Relaxed surfaces of Zr5GaSb3 (P63/mcm)

Miller indices refer to the conventional cell with roughly a = 8.7 Å, c = 5.9 Å. A slab's termination, or an adsorbate's site, needn't be the most stable one. Unless it was free, the lattice is the bulk crystal's, which may come from another functional.

A (10-10) slab (4 Ga, 12 Sb and 20 Zr atoms), relaxed in r2SCAN:
36
Lattice="5.8486 0 0 0 8.6644 0 0 0 28.3519" pbc="T T F"
Sb 1.462 2.539 7.411
Sb 4.386 6.126 7.411
Zr 0 0 8.083
Zr 2.924 0 8.083
Zr 4.386 3.141 8.376
Zr 1.462 5.524 8.376
Zr 1.462 2.006 10.439
Ga 0 4.332 10.354
Ga 2.924 4.332 10.354
Zr 4.386 6.658 10.439
Sb 4.386 0.984 10.466
Sb 1.462 7.681 10.466
Zr 4.386 3.203 12.413
Zr 1.462 5.462 12.413
Zr 0 0 12.951
Zr 2.924 0 12.951
Sb 1.462 2.638 13.351
Sb 4.386 6.026 13.351
Sb 4.386 1.694 15.001
Sb 1.462 6.971 15.001
Zr 0 4.332 15.401
Zr 2.924 4.332 15.401
Zr 1.462 1.13 15.939
Zr 4.386 7.535 15.939
Zr 4.386 2.326 17.913
Sb 1.462 3.349 17.885
Sb 4.386 5.316 17.885
Zr 1.462 6.338 17.913
Ga 0 0 17.997
Ga 2.924 0 17.997
Zr 1.462 1.192 19.975
Zr 4.386 7.473 19.975
Zr 0 4.332 20.269
Zr 2.924 4.332 20.269
Sb 4.386 1.793 20.941
Sb 1.462 6.871 20.941

A (0001) slab (8 Ga, 24 Sb and 40 Zr atoms), relaxed in r2SCAN:
72
Lattice="8.6644 0 0 0 15.0072 0 0 0 26.6973" pbc="T T F"
Ga 3.175 7.538 7.165
Zr 4.32 2.532 7.693
Zr 0.163 9.942 7.693
Sb 1.642 2.919 8.732
Sb 6.073 4.595 8.718
Sb 6.058 10.444 8.654
Sb 1.72 12.146 8.729
Sb 5.303 14.977 8.694
Sb 0.888 7.412 8.859
Zr 3.239 5.47 9.114
Zr 3.139 9.507 9.123
Zr 2.329 0.046 9.181
Zr 7.467 1.981 9.183
Zr 6.585 7.543 9.187
Zr 7.551 12.991 9.181
Zr 8.648 4.974 10.306
Zr 4.358 12.503 10.253
Zr 4.339 2.485 10.444
Ga 0.011 0.004 10.451
Ga 4.288 7.508 10.51
Zr 0.009 10.012 10.454
Zr 6.35 -0.001 11.89
Zr 1.172 2.004 11.901
Sb 6.989 2.941 11.902
Sb 2.613 4.575 11.876
Zr 5.492 5.477 11.891
Zr 1.973 7.502 11.928
Sb 7.7 7.484 11.908
Zr 5.505 9.536 11.881
Sb 2.664 10.452 11.878
Sb 6.954 12.084 11.892
Zr 1.17 12.998 11.894
Sb 3.412 14.974 11.882
Zr 4.33 2.506 13.341
Ga 4.329 7.509 13.331
Zr 4.327 12.5 13.342
Zr 0.002 4.997 13.356
Zr 0.005 10.011 13.356
Ga 0.003 15.002 13.367
Zr 2.359 0.002 14.769
Sb 5.296 0.02 14.789
Zr 7.505 2.027 14.806
Sb 1.719 2.928 14.821
Sb 6.007 4.562 14.796
Zr 3.16 5.5 14.797
Sb 0.92 7.537 14.815
Zr 6.646 7.505 14.807
Zr 3.162 9.513 14.804
Sb 6.043 10.426 14.805
Sb 1.668 12.059 14.819
Zr 7.491 12.974 14.817
Ga 4.321 7.499 16.247
Zr 4.324 12.499 16.243
Ga 0.044 15.003 16.188
Zr 8.657 5.018 16.254
Zr 4.349 2.53 16.391
Zr 8.639 10.008 16.444
Zr 5.53 5.522 17.514
Zr 2.003 7.458 17.516
Zr 5.445 9.52 17.516
Zr 6.411 14.967 17.51
Zr 1.093 2.034 17.583
Zr 1.193 13.004 17.575
Sb 3.444 0.092 17.838
Sb 6.924 2.909 17.979
Sb 2.69 4.584 17.965
Sb 7.694 7.534 18.003
Sb 2.612 10.365 17.968
Sb 6.939 12.066 18.044
Zr 0.013 4.972 19.005
Zr 4.17 12.569 19.005
Ga 1.157 14.972 19.532

A (11-22) slab (10 Ga, 30 Sb and 50 Zr atoms), relaxed in r2SCAN:
90
Lattice="10.4536 0 0 0 15.0072 0 0 0 26.0496" pbc="T T F"
Ga 3.558 0 7.639
Sb 6.689 0 7.579
Ga 8.554 7.504 7.742
Sb 6.206 4.664 7.806
Sb 6.206 10.343 7.806
Zr 1.661 1.917 7.965
Zr 1.661 13.09 7.965
Zr 8.311 2.479 8.241
Sb 0.187 4.528 8.187
Sb 0.187 10.479 8.187
Zr 8.311 12.528 8.241
Zr 3.225 4.897 8.262
Zr 0.762 7.504 8.35
Zr 3.225 10.11 8.262
Zr 5.929 7.504 8.436
Sb 10.076 0 8.622
Zr 4.99 2.103 8.895
Zr 4.99 12.904 8.895
Sb 3.315 7.504 9.74
Zr 8.372 5.534 9.939
Zr 8.372 9.473 9.939
Zr 7.707 0 10.507
Zr 10.12 2.478 10.546
Sb 2.715 2.937 10.459
Sb 2.715 12.07 10.459
Zr 10.12 12.529 10.546
Zr 2.234 0 10.553
Zr 4.892 5.03 10.621
Zr 4.892 9.977 10.621
Ga 4.96 0 10.652
Ga 10.103 7.504 10.69
Sb 7.131 2.951 10.877
Sb 7.131 12.056 10.877
Zr 1.501 5.516 11.142
Zr 1.501 9.492 11.142
Sb 6.58 7.504 11.305
Sb 10.189 0 12.283
Zr 4.773 2.016 12.51
Zr 4.773 12.991 12.51
Sb 9.551 4.606 12.691
Sb 9.551 10.401 12.691
Zr 4.052 7.504 12.865
Ga 6.544 0 13.025
Zr 1.318 2.511 13.025
Zr 6.544 4.998 13.025
Ga 1.318 7.504 13.025
Zr 6.544 10.009 13.025
Zr 1.318 12.496 13.025
Zr 9.036 7.504 13.184
Sb 3.538 4.606 13.358
Sb 3.538 10.401 13.358
Zr 8.316 2.016 13.539
Zr 8.316 12.991 13.539
Sb 2.9 0 13.767
Sb 6.508 7.504 14.745
Zr 1.134 5.516 14.907
Zr 1.134 9.492 14.907
Sb 5.958 2.951 15.172
Sb 5.958 12.056 15.172
Ga 8.129 0 15.398
Zr 8.197 5.03 15.429
Ga 2.986 7.504 15.36
Zr 8.197 9.977 15.429
Zr 0.401 0 15.497
Zr 5.382 0 15.542
Zr 2.969 2.478 15.504
Zr 2.969 12.529 15.504
Sb 10.374 2.937 15.59
Sb 10.374 12.07 15.59
Zr 4.717 5.534 16.111
Zr 4.717 9.473 16.111
Sb 9.774 7.504 16.31
Zr 8.099 2.103 17.155
Zr 8.099 12.904 17.155
Sb 3.013 0 17.427
Zr 7.16 7.504 17.613
Zr 1.874 7.504 17.7
Zr 4.778 2.479 17.809
Zr 9.864 4.897 17.788
Zr 9.864 10.11 17.788
Zr 4.778 12.528 17.809
Sb 2.448 4.528 17.863
Sb 2.448 10.479 17.863
Zr 0.974 1.917 18.085
Zr 0.974 13.09 18.085
Sb 6.882 4.664 18.244
Sb 6.882 10.343 18.244
Ga 4.535 7.504 18.308
Ga 9.531 0 18.411
Sb 6.4 0 18.471

A (21-30) slab (8 Ga, 24 Sb and 40 Zr atoms), relaxed in r2SCAN:
72
Lattice="5.8486 0 0 0 22.9238 0 0 0 28.0485" pbc="T T F"
Sb 4.386 4.291 7.501
Zr 4.386 1.303 7.762
Zr 1.462 3.621 8.329
Sb 4.386 21.34 8.59
Zr 0.011 6.498 9.007
Zr 2.913 6.498 9.007
Zr 1.462 22.219 9.127
Sb 1.462 9.107 9.194
Ga 0.167 1.643 9.718
Ga 2.757 1.643 9.718
Sb 4.386 17.006 10.247
Zr 4.386 9.329 10.283
Sb 4.386 12.417 10.387
Zr 4.386 3.775 10.526
Zr 2.935 19.675 10.72
Zr 5.838 19.675 10.72
Sb 1.462 4.797 10.975
Zr 1.462 11.606 11.056
Zr 4.386 22.864 11.229
Sb 4.386 6.63 11.585
Zr 2.942 14.699 11.711
Zr 5.831 14.699 11.711
Zr 1.462 7.613 11.889
Sb 1.462 17.327 11.924
Sb 1.462 21.975 11.984
Zr 1.462 2.048 12.089
Ga 2.928 9.839 12.549
Ga 5.845 9.839 12.549
Sb 4.386 2.272 13.049
Zr 4.386 17.582 13.206
Sb 4.386 20.562 13.196
Zr 4.386 11.995 13.449
Zr 2.926 4.9 13.603
Zr 5.847 4.9 13.603
Sb 1.462 12.997 13.695
Zr 1.462 19.684 13.886
Zr 4.386 8.152 14.162
Zr 0.002 0.012 14.445
Zr 2.923 0.012 14.445
Sb 4.386 14.839 14.354
Zr 1.462 15.841 14.6
Zr 1.462 10.254 14.842
Sb 1.462 7.275 14.853
Sb 1.462 2.641 15
Ga 0.004 17.997 15.499
Ga 2.921 17.997 15.499
Zr 4.386 2.865 15.96
Sb 4.386 5.861 16.065
Sb 4.386 10.509 16.124
Zr 4.386 20.223 16.16
Zr 0.018 13.137 16.338
Zr 2.907 13.137 16.338
Sb 1.462 21.206 16.464
Zr 1.462 4.973 16.819
Zr 4.386 16.23 16.993
Sb 4.386 0.116 17.074
Zr 0.01 8.161 17.329
Zr 2.914 8.161 17.329
Zr 1.462 1.137 17.522
Sb 1.462 15.419 17.662
Sb 1.462 10.83 17.801
Zr 1.462 18.507 17.766
Ga 3.092 3.27 18.331
Ga 5.681 3.27 18.331
Zr 4.386 5.617 18.921
Sb 4.386 18.729 18.855
Zr 2.935 21.338 19.041
Zr 5.838 21.338 19.041
Sb 1.462 6.496 19.459
Zr 4.386 1.292 19.72
Zr 1.462 3.61 20.287
Sb 1.462 0.622 20.548
